Relaxed surfaces of ScLiAg2 (Fm-3m)

Miller indices refer to the conventional cell with roughly a = 6.6 Å. A slab's termination, or an adsorbate's site, needn't be the most stable one. Unless it was free, the lattice is the bulk crystal's, which may come from another functional.

A (110) slab (14 Ag, 7 Li and 7 Sc atoms), relaxed in r2SCAN:
28
Lattice="4.6723 0 0 0 6.6077 0 0 0 28.917" pbc="T T F"
Sc 0 0 7.417
Li 0 3.304 7.369
Ag 2.336 1.625 7.659
Ag 2.336 4.983 7.659
Ag 0 1.662 9.689
Ag 0 4.945 9.689
Li 2.336 0 9.83
Sc 2.336 3.304 9.909
Sc 0 0 12.029
Li 0 3.304 12.145
Ag 2.336 1.62 12.179
Ag 2.336 4.988 12.179
Li 2.336 0 14.458
Ag 0 1.593 14.458
Sc 2.336 3.304 14.458
Ag 0 5.014 14.458
Ag 2.336 1.62 16.738
Ag 2.336 4.988 16.738
Li 0 3.304 16.772
Sc 0 0 16.888
Sc 2.336 3.304 19.008
Li 2.336 0 19.087
Ag 0 1.662 19.228
Ag 0 4.945 19.228
Ag 2.336 1.625 21.258
Ag 2.336 4.983 21.258
Sc 0 0 21.5
Li 0 3.304 21.548

A (111) slab (8 Ag, 4 Li and 4 Sc atoms), relaxed in r2SCAN with the first 6 atoms held:
16
Lattice="4.6723 0 0 -2.3362 4.0463 0 0 0 29.206" pbc="T T F"
Sc 0 2.698 12.219
Ag 2.336 1.349 13.172
Li 0 0 14.126
Ag 0 2.698 15.08
Sc 2.336 1.349 16.034
Ag 0 0 16.987
Ag 2.336 1.349 7.802
Sc 0 0 8.532
Ag 0 2.698 9.246
Li 2.336 1.349 10.412
Ag 0 0 11.342
Li 0 2.698 17.874
Ag 2.336 1.349 18.929
Sc 0 0 19.815
Ag 0 2.698 20.613
Li 2.336 1.349 21.79

A (211) slab (16 Ag, 8 Li and 8 Sc atoms), relaxed in r2SCAN with the first 16 atoms held:
32
Lattice="4.6723 0 0 0 11.4448 0 0 0 24.3415" pbc="T T F"
Sc 0 0 10.148
Ag 0 2.861 10.148
Li 0 5.722 10.148
Ag 0 8.584 10.148
Li 2.336 1.907 11.496
Ag 2.336 4.769 11.496
Sc 2.336 7.63 11.496
Ag 2.336 10.491 11.496
Ag 0 0.954 12.845
Sc 0 3.815 12.845
Ag 0 6.676 12.845
Li 0 9.537 12.845
Sc 2.336 0 14.194
Ag 2.336 2.861 14.194
Li 2.336 5.722 14.194
Ag 2.336 8.584 14.194
Li 0 1.916 7.341
Sc 0 7.64 7.567
Ag 0 10.561 7.571
Ag 0 4.817 7.747
Ag 2.336 0.785 8.633
Ag 2.336 6.572 8.732
Li 2.336 9.474 8.736
Sc 2.336 3.685 8.835
Sc 0 7.76 15.507
Li 0 1.971 15.606
Ag 0 4.873 15.61
Ag 0 10.66 15.709
Ag 2.336 6.628 16.594
Ag 2.336 0.883 16.77
Sc 2.336 3.805 16.774
Li 2.336 9.528 17
